Relaxed structures: P-6c2 BaTiSi3O9(0001) on F-43m ZnSe(111)A

4 cells of BaTiSi3O9(0001) on 12 of ZnSe(111)A, with [2-1-10] along [1-21]; the film is strained by +4.3% and +4.3% in the plane and −3.2% along its normal. The learned potential PET-MAD placed the film on the substrate, for up to three pairs of terminations. DFT then relaxed up to 6 Å on each side of the interface, with the rest of the substrate held and the rest of the film rigid, and the same atoms of each slab alone.

The interface (16 Ba, 144 O, 84 Se, 48 Si, 16 Ti and 84 Zn atoms), relaxed in r2SCAN+rVV10:
392
Lattice="0 13.8267 0 -11.9743 -6.9133 0 0 0 56" pbc="T T F"
Se -10.008 -1.127 7.108
Se -5.942 -1.127 7.113
Se -2.025 -1.127 7.108
Se -11.968 2.266 7.107
Se -3.986 2.266 7.107
Se -9.933 5.787 7.113
Se -6.017 5.786 7.108
Se -1.95 5.787 7.113
Se -7.977 9.179 7.107
Zn -9.551 -3.21 8.135
Zn -6.403 -3.21 8.136
Zn -7.977 -0.482 8.135
Zn -11.966 0.006 8.086
Zn -3.983 0.006 8.086
Zn -10.395 3.703 8.136
Zn -5.56 3.704 8.135
Zn -2.412 3.703 8.136
Zn -11.968 6.431 8.135
Zn -3.985 6.431 8.135
Zn -7.975 6.919 8.086
Zn -1.568 10.617 8.135
Se -11.97 -6.895 10.509
Se -9.992 -3.465 10.508
Se -11.971 0.002 10.536
Se -7.979 0.018 10.509
Se -3.989 0.002 10.536
Se -6 3.449 10.508
Se -9.963 3.45 10.512
Se -1.98 3.451 10.512
Se -7.98 6.915 10.536
Se -3.987 6.932 10.509
Se -5.971 10.364 10.512
Se -2.009 10.362 10.508
Zn -11.973 -2.282 11.332
Zn -7.983 -2.302 11.341
Zn -3.99 -2.282 11.332
Zn -9.993 1.144 11.331
Zn -5.966 1.144 11.332
Zn -2.011 1.144 11.331
Zn -7.981 4.631 11.332
Zn -3.991 4.611 11.341
Zn -9.957 8.057 11.332
Zn -6.002 8.057 11.331
Zn -1.974 8.057 11.332
Zn 0 11.525 11.341
Se -9.979 -5.761 13.778
Se -7.983 -2.304 13.778
Se -3.991 -2.304 13.778
Se -9.979 1.152 13.778
Se -5.987 1.152 13.778
Se -1.996 1.152 13.778
Se -7.983 4.609 13.778
Se -3.991 4.609 13.778
Se 0 4.609 13.778
Se -5.987 8.066 13.778
Se -1.996 8.066 13.778
Se 0 11.522 13.778
Zn -7.983 -4.609 14.593
Zn -9.979 -1.152 14.593
Zn -5.987 -1.152 14.593
Zn -1.996 -1.152 14.593
Zn -7.983 2.304 14.593
Zn -3.991 2.304 14.593
Zn 0 2.304 14.593
Zn -9.979 5.761 14.593
Zn -5.987 5.761 14.593
Zn -1.996 5.761 14.593
Zn -3.991 9.218 14.593
Zn 0 9.218 14.593
Se -7.983 -4.609 17.037
Se -9.979 -1.152 17.037
Se -5.987 -1.152 17.037
Se -1.996 -1.152 17.037
Se -7.983 2.304 17.037
Se -3.991 2.304 17.037
Se 0 2.304 17.037
Se -9.979 5.761 17.037
Se -5.987 5.761 17.037
Se -1.996 5.761 17.037
Se -3.991 9.218 17.037
Se 0 9.218 17.037
Zn -9.979 -3.457 17.852
Zn -5.987 -3.457 17.852
Zn -7.983 0 17.852
Zn -3.991 0 17.852
Zn 0 0 17.852
Zn -9.979 3.457 17.852
Zn -5.987 3.457 17.852
Zn -1.996 3.457 17.852
Zn -7.983 6.913 17.852
Zn -3.991 6.913 17.852
Zn 0 6.913 17.852
Zn -1.996 10.37 17.852
Se -9.979 -3.457 20.296
Se -5.987 -3.457 20.296
Se -7.983 0 20.296
Se -3.991 0 20.296
Se 0 0 20.296
Se -9.979 3.457 20.296
Se -5.987 3.457 20.296
Se -1.996 3.457 20.296
Se -7.983 6.913 20.296
Se -3.991 6.913 20.296
Se 0 6.913 20.296
Se -1.996 10.37 20.296
Zn -9.979 -5.761 21.111
Zn -7.983 -2.304 21.111
Zn -3.991 -2.304 21.111
Zn -9.979 1.152 21.111
Zn -5.987 1.152 21.111
Zn -1.996 1.152 21.111
Zn -7.983 4.609 21.111
Zn -3.991 4.609 21.111
Zn 0 4.609 21.111
Zn -5.987 8.066 21.111
Zn -1.996 8.066 21.111
Zn 0 11.522 21.111
Se -9.979 -5.761 23.555
Se -7.983 -2.304 23.555
Se -3.991 -2.304 23.555
Se -9.979 1.152 23.555
Se -5.987 1.152 23.555
Se -1.996 1.152 23.555
Se -7.983 4.609 23.555
Se -3.991 4.609 23.555
Se 0 4.609 23.555
Se -5.987 8.066 23.555
Se -1.996 8.066 23.555
Se 0 11.522 23.555
Zn -9.983 -1.135 24.346
Zn -7.983 2.287 24.305
Zn -3.981 2.307 24.331
Zn -0.01 2.317 24.345
Zn -9.981 5.757 24.343
Zn -5.992 5.768 24.345
Zn -3.981 9.231 24.343
Zn -5.984 -1.162 24.411
Zn -7.975 9.213 24.413
Zn -0.018 9.204 24.363
Zn -1.984 5.754 24.46
Zn -1.999 12.671 24.458
Se -7.954 2.214 26.717
Se -9.966 -1.036 26.765
Se -3.899 2.374 26.776
Se -0.072 2.412 26.794
Se -10.001 5.758 26.782
Se -6.033 5.822 26.83
Se -4.014 9.248 26.762
Se -0.103 9.2 26.776
Se -5.926 -1.235 26.876
Se -1.82 5.877 26.885
Se -7.988 9.205 26.91
Se -2.026 -1.117 26.967
Zn -5.982 3.456 26.985
Zn -3.9 6.898 27.024
Zn -9.992 -3.353 27.148
Zn -10.049 3.452 27.44
Zn -0.013 0.107 27.518
Zn -4.069 0.101 27.615
Zn -7.91 -0.13 27.712
Zn -2.003 3.679 27.796
Zn -8.106 6.913 27.78
Zn -5.954 10.306 27.812
Zn -2.032 10.329 27.754
Zn -11.337 0.436 28.281
Se -9.742 2.096 29.401
O -8.161 -0.568 29.52
O -11.874 -0.792 29.558
O -2.119 3.303 29.618
O -7.848 6.526 29.583
O -5.726 9.96 29.625
O -2.3 10.1 29.583
Se -11.023 7.401 29.777
Se -4.053 0.773 30.086
O -10.819 -2.928 30.803
Si -11.689 -1.473 30.96
Si -7.649 -0.225 30.96
O -4.698 7.848 31.008
Si -5.753 9.191 30.977
Si -1.687 10.357 31.004
O -7.067 1.334 31.126
Si -1.807 3.452 31.149
Si -7.746 6.951 31.086
O -1.085 11.918 31.094
Si -10.753 2.764 31.24
Si -11.093 -4.473 31.28
O -6.367 -1.26 31.32
O -10.533 4.409 31.319
Si -11.581 5.662 31.278
O -7.229 8.494 31.32
O -0.372 9.38 31.339
O -1.181 4.918 31.543
Si -4.896 -0.698 31.662
Si -5.596 1.76 31.654
O -0.677 2.346 31.711
O -6.476 5.995 31.737
Si -4.974 6.459 31.704
O -8.884 6.513 32.134
O -3.747 -1.609 32.213
O -8.634 -0.522 32.208
O -11.259 -0.44 32.154
O -2.996 3.048 32.16
O -2.635 9.874 32.239
O -5.585 3.217 32.266
O -5.448 10.028 32.317
O -9.998 -4.865 32.36
O -9.918 2.107 32.443
O -3.828 5.668 32.36
O -11.596 6.54 32.602
O -5.121 0.58 32.709
Ba -1.677 7.382 33.142
Ba -7.948 -3.052 33.227
Ba -2.051 0.384 33.349
Ba -8.075 3.92 33.263
Ti -9.923 0.337 33.353
Ti -3.947 10.654 33.395
Ti -3.994 3.851 33.492
Ti -9.992 7.304 33.484
O -5.372 -2.224 34.436
O -9.971 -1.283 34.445
O -8.503 1.161 34.432
O -2.544 4.629 34.444
O -5.443 4.718 34.42
O -8.513 8.095 34.44
O -3.971 9.043 34.437
O -2.531 11.546 34.45
O -11.407 -5.707 34.482
O -11.397 1.182 34.46
O -3.98 2.266 34.492
O -9.918 5.633 34.477
Si -11.526 -4.789 35.775
O -10.486 -3.504 35.77
Si -10.689 -1.853 35.775
Si -5.539 -1.333 35.775
O -7.07 -0.683 35.775
O -4.499 -0.048 35.77
Si -7.663 0.86 35.774
Si -4.701 1.604 35.775
O -6.335 1.861 35.775
Si -11.526 2.124 35.775
O -1.083 2.773 35.775
O -10.486 3.409 35.77
Si -1.676 4.317 35.774
Si -10.689 5.06 35.775
O -0.348 5.318 35.775
Si -5.539 5.581 35.775
O -7.07 6.23 35.775
O -4.499 6.866 35.77
Si -7.663 7.774 35.774
Si -4.701 8.517 35.775
O -6.335 8.775 35.775
O -1.083 9.687 35.775
Si -1.676 11.23 35.774
O -0.348 12.231 35.775
O -11.405 -5.721 37.086
O -5.418 -2.264 37.086
O -9.939 -1.289 37.088
O -11.405 1.192 37.086
O -8.529 1.225 37.086
O -3.952 2.167 37.088
O -5.418 4.649 37.086
O -2.542 4.682 37.086
O -9.939 5.624 37.088
O -8.529 8.138 37.086
O -3.952 9.081 37.088
O -2.542 11.595 37.086
Ba -7.966 -3.082 38.148
Ti -9.958 0.377 38.142
Ba -1.979 0.375 38.148
Ba -7.966 3.831 38.148
Ti -3.97 3.834 38.142
Ti -9.958 7.29 38.142
Ba -1.979 7.288 38.148
Ti -3.97 10.747 38.142
O -9.935 -4.879 39.202
O -3.948 -1.422 39.202
O -8.534 -0.47 39.202
O -11.405 -0.435 39.202
O -9.935 2.034 39.202
O -5.418 3.022 39.202
O -2.546 2.986 39.202
O -3.948 5.491 39.202
O -8.534 6.443 39.202
O -11.405 6.479 39.202
O -5.418 9.935 39.202
O -2.546 9.9 39.202
Si -10.69 -4.312 40.512
O -10.482 -2.659 40.512
Si -11.521 -1.369 40.512
O -6.338 -1.11 40.513
Si -4.703 -0.856 40.512
Si -7.666 -0.103 40.512
O -4.495 0.798 40.512
O -7.07 1.441 40.512
Si -5.534 2.087 40.512
O -0.351 2.346 40.513
Si -10.69 2.601 40.512
Si -1.679 3.354 40.512
O -10.482 4.254 40.512
O -1.083 4.898 40.512
Si -11.521 5.544 40.512
O -6.338 5.803 40.513
Si -4.703 6.058 40.512
Si -7.666 6.81 40.512
O -4.495 7.711 40.512
O -7.07 8.355 40.512
Si -5.534 9.001 40.512
O -0.351 9.26 40.513
Si -1.679 10.267 40.512
O -1.083 11.811 40.512
O -9.935 -4.878 41.822
O -3.948 -1.421 41.822
O -8.534 -0.472 41.822
O -11.407 -0.434 41.823
O -9.935 2.036 41.822
O -5.42 3.023 41.823
O -2.547 2.985 41.822
O -3.948 5.492 41.822
O -8.534 6.441 41.822
O -11.407 6.479 41.823
O -5.42 9.936 41.823
O -2.547 9.898 41.822
Ba -7.968 -3.08 42.878
Ti -9.959 0.377 42.882
Ba -1.981 0.376 42.878
Ba -7.968 3.833 42.878
Ti -3.972 3.834 42.882
Ti -9.959 7.29 42.882
Ba -1.981 7.29 42.878
Ti -3.972 10.747 42.882
O -11.444 -5.802 43.91
O -5.457 4.568 43.91
O -2.606 4.767 43.888
O -8.593 8.224 43.888
O -5.358 -2.302 44.01
O -9.885 -1.219 44.004
O -11.345 1.154 44.01
O -8.517 1.294 43.954
O -3.913 2.251 44.048
O -9.901 5.708 44.048
O -3.898 9.151 44.004
O -2.53 11.664 43.954
O -1.121 2.777 44.967
O -7.108 6.234 44.967
Si -11.582 -4.759 45.111
O -10.497 -3.518 45.058
O -7.043 -0.652 45.1
O -0.385 5.304 45.093
Si -5.595 5.611 45.111
O -4.51 6.852 45.058
O -6.372 8.761 45.093
O -1.056 9.718 45.1
Si -10.753 -1.894 45.175
Si -5.529 -1.279 45.243
O -4.47 -0.018 45.223
Si -7.599 0.883 45.206
Si -11.516 2.177 45.243
O -10.457 3.439 45.223
Si -1.728 4.298 45.157
Si -7.715 7.755 45.157
Si -4.766 8.476 45.175
Si -1.612 11.253 45.206
O -6.298 1.898 45.299
O -0.31 12.268 45.299
Si -4.645 1.641 45.358
Si -10.632 5.097 45.358
O -11.533 -5.495 46.535
O -2.498 4.533 46.522
O -5.545 4.875 46.535
O -8.485 7.99 46.522
O -10.168 -1.478 46.638
O -8.406 1.119 46.604
O -4.181 8.892 46.638
O -2.419 11.489 46.604
O -5.448 -2.076 46.652
O -11.435 1.381 46.652
O -3.962 2.104 46.737
O -9.95 5.561 46.737
Ti -10.004 0.316 47.276
Ti -4.017 10.686 47.276
Ba -1.831 0.262 47.43
Ba -7.818 3.718 47.43
Ba -8.491 -3.636 47.688
Ti -4.414 3.863 47.729
Ba -2.504 6.734 47.688
Ti -10.402 7.319 47.729
O -5.794 3.23 48.579
O -11.781 6.686 48.579
O -9.667 -5.337 48.823
O -3.68 5.033 48.823
O -9.993 0.289 48.912
O -4.006 10.659 48.912

The strained slab of P-6c2 BaTiSi3O9(0001) alone (16 Ba, 144 O, 48 Si and 16 Ti atoms), relaxed in r2SCAN+rVV10:
224
Lattice="0 13.8267 0 -11.9743 -6.9133 0 0 0 33.6" pbc="T T F"
O -7.86 -0.417 7.232
O -10.995 2.215 7.317
O -7.484 7.459 7.387
O -2.413 10.838 7.511
O -9.925 -5.003 7.581
O -5.25 8.776 7.614
O -11.585 -0.614 7.704
O -5.331 -2.276 7.788
O -3.579 2.739 7.751
Si -5.933 7.332 7.832
O -0.864 2.152 7.935
Si -11.729 0.954 8.062
Si -8.461 8.495 8.225
O -1.305 8.321 8.337
O -7.51 -3.964 8.377
O -6.516 1.669 8.444
Si -5.839 10.118 8.354
Si -11.274 -4.72 8.499
O -4.275 0.412 8.457
Si -4.865 1.957 8.535
Si -2.126 3.089 8.479
O -1.526 4.63 8.48
O -5.286 6.133 8.512
Si -7.443 0.192 8.567
Si -1.716 9.991 8.578
Si -4.913 -1.077 8.84
Si -10.787 3.025 8.783
O -11.061 -3.135 8.926
Si -11.963 -1.757 8.854
O -0.247 10.638 9.143
O -9.488 3.772 9.191
O -6.35 -0.69 9.539
O -10.96 1.442 9.518
O -11.257 -5.882 9.634
O -8.688 0.159 9.725
O -8.688 7.78 9.652
O -4.995 2.998 9.808
O -3.819 -1.58 9.9
O -5.471 10.081 9.924
O -2.403 2.745 10.047
O -2.608 9.757 9.971
O -11.772 -0.92 10.216
Ba -1.718 -0.101 10.36
Ba -7.522 3.438 10.563
Ba -7.729 -2.619 10.923
Ti -10.059 0.283 10.95
Ba -1.908 7.438 10.991
Ti -3.9 10.647 10.971
Ti -3.804 3.577 11.136
Ti -9.941 7.393 11.051
O -10.086 5.722 11.95
O -11.338 -5.683 12.044
O -9.91 -1.287 12.038
O -11.372 1.207 12.043
O -8.56 1.181 12.047
O -5.256 4.643 12.023
O -2.498 4.668 12.003
O -3.965 9.044 12.048
O -2.494 11.562 12.021
O -5.392 -2.263 12.063
O -3.892 2.064 12.064
O -8.586 8.143 12.095
Si -11.524 -4.797 13.357
O -10.484 -3.512 13.353
Si -10.687 -1.861 13.358
Si -5.537 -1.34 13.357
O -7.068 -0.691 13.358
O -4.497 -0.055 13.353
Si -7.661 0.853 13.357
Si -4.699 1.596 13.358
O -6.333 1.854 13.358
Si -11.524 2.117 13.357
O -1.081 2.766 13.358
O -10.484 3.401 13.353
Si -1.674 4.309 13.357
Si -10.687 5.053 13.358
O -0.346 5.31 13.358
Si -5.537 5.573 13.357
O -7.068 6.223 13.358
O -4.497 6.858 13.353
Si -7.661 7.766 13.357
Si -4.699 8.509 13.358
O -6.333 8.767 13.358
O -1.081 9.679 13.358
Si -1.674 11.223 13.357
O -0.346 12.224 13.358
O -11.403 -5.729 14.669
O -5.416 -2.272 14.669
O -9.938 -1.297 14.671
O -11.403 1.185 14.669
O -8.527 1.217 14.669
O -3.95 2.16 14.671
O -5.416 4.641 14.669
O -2.54 4.674 14.669
O -9.938 5.616 14.671
O -8.527 8.131 14.669
O -3.95 9.073 14.671
O -2.54 11.587 14.669
Ba -7.964 -3.09 15.731
Ti -9.956 0.369 15.725
Ba -1.977 0.367 15.731
Ba -7.964 3.824 15.731
Ti -3.969 3.826 15.725
Ti -9.956 7.283 15.725
Ba -1.977 7.28 15.731
Ti -3.969 10.739 15.725
O -9.934 -4.886 16.785
O -3.946 -1.43 16.785
O -8.532 -0.478 16.785
O -11.403 -0.442 16.785
O -9.934 2.027 16.785
O -5.416 3.015 16.785
O -2.545 2.979 16.785
O -3.946 5.484 16.785
O -8.532 6.435 16.785
O -11.403 6.471 16.785
O -5.416 9.928 16.785
O -2.545 9.892 16.785
Si -10.688 -4.32 18.095
O -10.48 -2.667 18.095
Si -11.519 -1.377 18.095
O -6.336 -1.118 18.096
Si -4.701 -0.863 18.095
Si -7.664 -0.111 18.095
O -4.493 0.79 18.095
O -7.069 1.434 18.095
Si -5.532 2.08 18.095
O -0.349 2.339 18.096
Si -10.688 2.593 18.095
Si -1.677 3.346 18.095
O -10.48 4.247 18.095
O -1.081 4.89 18.095
Si -11.519 5.536 18.095
O -6.336 5.796 18.096
Si -4.701 6.05 18.095
Si -7.664 6.803 18.095
O -4.493 7.704 18.095
O -7.069 8.347 18.095
Si -5.532 8.993 18.095
O -0.349 9.252 18.096
Si -1.677 10.259 18.095
O -1.081 11.804 18.095
O -9.933 -4.885 19.404
O -3.946 -1.429 19.404
O -8.532 -0.48 19.405
O -11.405 -0.441 19.405
O -9.933 2.028 19.404
O -5.418 3.015 19.405
O -2.545 2.977 19.405
O -3.946 5.485 19.404
O -8.532 6.434 19.405
O -11.405 6.472 19.405
O -5.418 9.929 19.405
O -2.545 9.89 19.405
Ba -7.966 -3.088 20.461
Ti -9.957 0.369 20.465
Ba -1.979 0.369 20.461
Ba -7.966 3.825 20.461
Ti -3.97 3.826 20.465
Ti -9.957 7.283 20.465
Ba -1.979 7.282 20.461
Ti -3.97 10.739 20.465
O -11.442 -5.81 21.493
O -8.515 1.287 21.537
O -5.455 4.56 21.493
O -2.604 4.759 21.47
O -8.591 8.216 21.47
O -2.528 11.657 21.537
O -5.356 -2.31 21.593
O -9.883 -1.226 21.587
O -11.343 1.147 21.593
O -3.912 2.244 21.631
O -9.899 5.7 21.631
O -3.896 9.144 21.587
O -10.495 -3.526 22.641
O -1.119 2.77 22.55
O -7.106 6.226 22.55
O -4.508 6.845 22.641
Si -11.58 -4.766 22.694
O -7.041 -0.66 22.683
Si -1.726 4.29 22.74
O -0.383 5.297 22.676
Si -5.593 5.604 22.694
Si -7.713 7.747 22.74
O -6.37 8.753 22.676
O -1.054 9.71 22.683
Si -10.751 -1.902 22.758
Si -5.527 -1.287 22.826
O -4.468 -0.025 22.806
Si -7.598 0.876 22.789
Si -11.514 2.17 22.826
O -10.456 3.432 22.806
Si -4.764 8.468 22.758
Si -1.611 11.246 22.789
Si -4.643 1.633 22.94
O -6.296 1.891 22.882
Si -10.63 5.09 22.94
O -0.309 12.261 22.882
O -11.531 -5.502 24.118
O -2.496 4.526 24.105
O -5.543 4.868 24.118
O -8.483 7.982 24.105
O -5.446 -2.083 24.235
O -10.166 -1.486 24.221
O -8.404 1.111 24.187
O -11.433 1.373 24.235
O -4.179 8.884 24.221
O -2.417 11.481 24.187
O -3.961 2.097 24.32
O -9.948 5.553 24.32
Ti -10.002 0.308 24.859
Ti -4.015 10.678 24.859
Ba -1.829 0.254 25.013
Ba -7.816 3.711 25.013
Ba -8.489 -3.643 25.271
Ti -4.412 3.855 25.312
Ba -2.502 6.727 25.271
Ti -10.4 7.312 25.312
O -5.792 3.222 26.162
O -11.779 6.678 26.162
O -9.665 -5.345 26.406
O -3.678 5.025 26.406
O -9.991 0.282 26.495
O -4.004 10.652 26.495
